Relaxed structures: P213 CoSi(100) on Fm-3m MnO(100)

2 cells of CoSi(100) on 2 of MnO(100), with [01-1] along [01-1]; the film is strained by +1.5% and −0.5% in the plane and −0.2% along its normal. The learned potential PET-MAD placed the film on the substrate, for up to three pairs of terminations. DFT then relaxed up to 6 Å on each side of the interface, with the rest of the substrate held and the rest of the film rigid, and the same atoms of each slab alone.

The interface (24 Co, 36 Mn, 36 O and 24 Si atoms), relaxed in r2SCAN+rVV10:
120
Lattice="0 6.158 0 -6.2823 0 0 0 0 44.8" pbc="T T F"
O -4.712 1.037 6.771
O -1.571 1.037 6.771
Mn -3.141 2.577 6.771
Mn 0 2.577 6.771
O -4.712 4.116 6.771
O -1.571 4.116 6.771
Mn -3.141 5.656 6.771
Mn 0 5.656 6.771
Mn -4.712 1.1 8.97
Mn -1.571 1.1 8.97
O -3.141 2.639 8.97
O 0 2.639 8.97
Mn -4.712 4.179 8.97
Mn -1.571 4.179 8.97
O -3.141 5.718 8.97
O 0 5.718 8.97
O -4.712 1.163 11.168
O -1.571 1.163 11.168
Mn -3.141 2.702 11.168
Mn 0 2.702 11.168
O -4.712 4.242 11.168
O -1.571 4.242 11.168
Mn -3.141 5.781 11.168
Mn 0 5.781 11.168
Mn -4.712 1.226 13.367
Mn -1.571 1.226 13.367
O -3.141 2.765 13.367
O 0 2.765 13.367
Mn -4.712 4.304 13.367
Mn -1.571 4.304 13.367
O -3.141 5.844 13.367
O 0 5.844 13.367
O -4.712 1.288 15.565
O -1.571 1.288 15.565
Mn -3.141 2.828 15.565
Mn 0 2.828 15.565
O -4.712 4.367 15.565
O -1.571 4.367 15.565
Mn -3.141 5.907 15.565
Mn 0 5.907 15.565
Mn -4.712 1.351 17.763
Mn -1.571 1.351 17.763
O -3.141 2.891 17.763
O 0 2.891 17.763
Mn -4.712 4.43 17.763
Mn -1.571 4.43 17.763
O -3.141 5.97 17.763
O 0 5.97 17.763
O -4.717 1.409 19.961
O -1.584 1.405 19.966
Mn -0.012 2.943 19.984
Mn -3.147 2.95 19.96
O -4.725 4.484 19.966
O -1.575 4.488 19.961
Mn -3.154 6.022 19.984
Mn -0.005 6.029 19.96
Mn -1.594 1.46 22.147
Mn -4.735 4.538 22.147
Mn -4.723 1.49 22.166
O -3.152 3.017 22.158
O -0.027 2.995 22.188
Mn -1.582 4.569 22.166
O -3.168 6.074 22.188
O -0.011 6.096 22.158
Mn -0.001 0.054 24.313
O -4.687 1.529 24.266
Mn -3.142 3.133 24.313
O -1.546 4.608 24.266
O -1.635 1.51 24.427
O -4.776 4.588 24.427
Mn -0.078 2.97 24.558
Mn -3.219 6.049 24.558
Si -1.871 1.255 26.287
Si -5.012 4.335 26.287
Co -4.151 2.111 26.363
Co -1.01 5.189 26.363
Si -5.646 0.524 27.076
Si -2.505 3.603 27.077
Co -0.326 2.753 27.216
Co -3.467 5.833 27.216
Co -1.238 0.576 28.473
Si -3.458 1.526 28.511
Co -4.379 3.655 28.473
Si -0.317 4.604 28.511
Si -6 2.089 29.324
Si -2.859 5.168 29.324
Co -1.877 2.963 29.386
Co -5.018 6.043 29.387
Si -1.893 1.113 30.71
Co -4.118 2.071 30.652
Si -5.034 4.192 30.71
Co -0.977 5.151 30.652
Si -5.617 0.539 31.52
Si -2.476 3.618 31.52
Co -0.318 2.723 31.562
Co -3.459 5.802 31.562
Co -1.231 0.542 32.834
Co -4.372 3.621 32.834
Si -3.459 1.504 32.883
Si -0.318 4.583 32.883
Si -6.018 2.077 33.694
Co -1.892 2.967 33.733
Si -2.877 5.156 33.694
Co -5.033 6.046 33.733
Co -4.136 2.065 34.98
Co -0.995 5.144 34.98
Si -1.904 1.118 35.063
Si -5.045 4.197 35.063
Si -5.624 0.532 35.873
Co -0.312 2.722 35.858
Si -2.483 3.611 35.873
Co -3.454 5.801 35.858
Co -1.257 0.514 37.136
Co -4.398 3.593 37.136
Si -3.463 1.48 37.372
Si -0.321 4.559 37.372
Co -1.86 2.992 37.939
Co -5.001 6.071 37.939
Si -5.994 2.015 38.003
Si -2.853 5.093 38.003

The strained slab of P213 CoSi(100) alone (24 Co and 24 Si atoms), relaxed in r2SCAN+rVV10:
48
Lattice="0 6.158 0 -6.2823 0 0 0 0 25.6" pbc="T T F"
Si -2.031 1.139 6.993
Co -4.154 2.108 7.04
Si -5.172 4.218 6.993
Co -1.012 5.187 7.04
Si -5.669 0.523 7.633
Si -2.528 3.602 7.633
Co -0.396 2.674 7.82
Co -3.537 5.753 7.82
Co -1.288 0.54 9.101
Si -3.503 1.485 9.123
Co -4.429 3.619 9.101
Si -0.362 4.564 9.123
Si -6.048 2.049 9.929
Si -2.906 5.128 9.929
Co -1.928 2.943 9.977
Co -5.069 6.022 9.977
Si -1.936 1.09 11.309
Co -4.155 2.047 11.257
Si -5.077 4.169 11.309
Co -1.014 5.126 11.257
Si -5.66 0.514 12.12
Si -2.519 3.593 12.12
Co -0.36 2.698 12.162
Co -3.502 5.777 12.162
Co -1.274 0.517 13.434
Co -4.415 3.596 13.434
Si -3.501 1.479 13.483
Si -0.36 4.558 13.483
Si -6.061 2.052 14.294
Co -1.935 2.942 14.333
Si -2.919 5.13 14.294
Co -5.076 6.021 14.333
Co -4.178 2.04 15.58
Co -1.037 5.119 15.58
Si -1.947 1.093 15.663
Si -5.088 4.172 15.663
Si -5.667 0.507 16.473
Co -0.355 2.697 16.458
Si -2.526 3.586 16.473
Co -3.496 5.776 16.458
Co -1.3 0.489 17.736
Co -4.441 3.568 17.736
Si -3.505 1.454 17.972
Si -0.364 4.534 17.972
Co -1.902 2.967 18.539
Co -5.043 6.046 18.539
Si -6.037 1.989 18.603
Si -2.896 5.068 18.603
